Relaxed structures: Pm-3m LuPd(111) on Fm-3m Au(111)

1 cell of LuPd(111) on 3 of Au(111), with [1-10] along [1-21]; the film is strained by +4.9% and +4.9% in the plane and −4.0% along its normal. The learned potential PET-MAD placed the film on the substrate, for up to three pairs of terminations. DFT then relaxed up to 6 Å on each side of the interface, with the rest of the substrate held and the rest of the film rigid, and the same atoms of each slab alone.

The interface (15 Au, 6 Lu and 6 Pd atoms), relaxed in r2SCAN+rVV10:
27
Lattice="0 5.0357 0 -4.361 -2.5178 0 0 0 35.84" pbc="T T F"
Au -4.359 -0.842 6.912
Au -2.906 1.676 6.912
Au -1.452 4.194 6.912
Au -2.907 -0.004 9.34
Au -1.454 2.514 9.34
Au 0 5.032 9.34
Au -2.907 -1.679 11.711
Au -1.454 0.839 11.711
Au 0 3.357 11.711
Au -2.844 1.617 14.025
Au -0.02 1.775 14.052
Au -1.562 -0.9 14.242
Au -4.232 -2.394 16.146
Au -1.81 3.452 17.206
Au -3.329 0.939 18.067
Lu -0.514 1.096 18.662
Pd -2.134 -1.208 19.942
Lu -3.457 1.193 20.798
Pd -0.561 1.15 21.569
Lu -2.01 3.718 22.654
Pd -3.448 1.229 23.555
Lu -0.579 1.162 24.493
Pd -2.038 3.681 25.518
Lu -3.489 1.164 26.312
Pd -0.574 1.168 27.296
Lu -2.031 3.682 28.312
Pd -3.486 1.158 28.876

The strained slab of Pm-3m LuPd(111) alone (6 Lu and 6 Pd atoms), relaxed in r2SCAN+rVV10:
12
Lattice="0 5.0357 0 -4.361 -2.5178 0 0 0 23.04" pbc="T T F"
Lu -0.595 1.126 6.585
Pd -2.046 3.65 7.488
Lu -3.497 1.135 8.37
Pd -0.595 1.122 9.236
Lu -2.029 3.674 10.24
Pd -3.457 1.201 11.108
Lu -0.572 1.158 12.103
Pd -2.031 3.677 13.129
Lu -3.482 1.16 13.923
Pd -0.567 1.164 14.906
Lu -2.024 3.678 15.923
Pd -3.479 1.154 16.486

The interface (15 Au, 6 Lu and 6 Pd atoms), relaxed in r2SCAN+rVV10:
27
Lattice="0 5.0357 0 -4.361 -2.5178 0 0 0 35.84" pbc="T T F"
Au -4.359 -0.842 7.119
Au -2.906 1.676 7.119
Au -1.452 4.194 7.119
Au -2.907 -0.004 9.546
Au -1.454 2.514 9.546
Au 0 5.032 9.546
Au -2.907 -1.679 11.918
Au -1.454 0.839 11.918
Au 0 3.357 11.918
Au -4.351 -0.842 14.281
Au -2.901 1.668 14.274
Au -1.438 4.193 14.281
Au -4.328 -2.464 16.696
Au -2.829 -0.054 16.688
Au -1.495 2.481 16.684
Pd -4.338 0.824 18.774
Lu -1.435 0.829 19.172
Pd -2.884 3.361 20.321
Lu -4.331 0.837 21.31
Pd -1.424 0.828 22.086
Lu -2.873 3.365 23.083
Pd -4.332 0.845 24.059
Lu -1.424 0.847 24.978
Pd -2.879 3.364 26.004
Lu -4.331 0.847 26.835
Pd -1.426 0.844 27.756
Lu -2.877 3.366 28.676

The strained slab of Pm-3m LuPd(111) alone (6 Lu and 6 Pd atoms), relaxed in r2SCAN+rVV10:
12
Lattice="0 5.0357 0 -4.361 -2.5178 0 0 0 23.04" pbc="T T F"
Pd -4.353 0.815 6.585
Lu -1.438 0.821 7.141
Pd -2.881 3.358 8.111
Lu -4.339 0.83 9.11
Pd -1.428 0.832 9.919
Lu -2.878 3.362 10.893
Pd -4.335 0.841 11.876
Lu -1.427 0.842 12.795
Pd -2.883 3.36 13.822
Lu -4.335 0.842 14.652
Pd -1.429 0.839 15.573
Lu -2.881 3.362 16.494
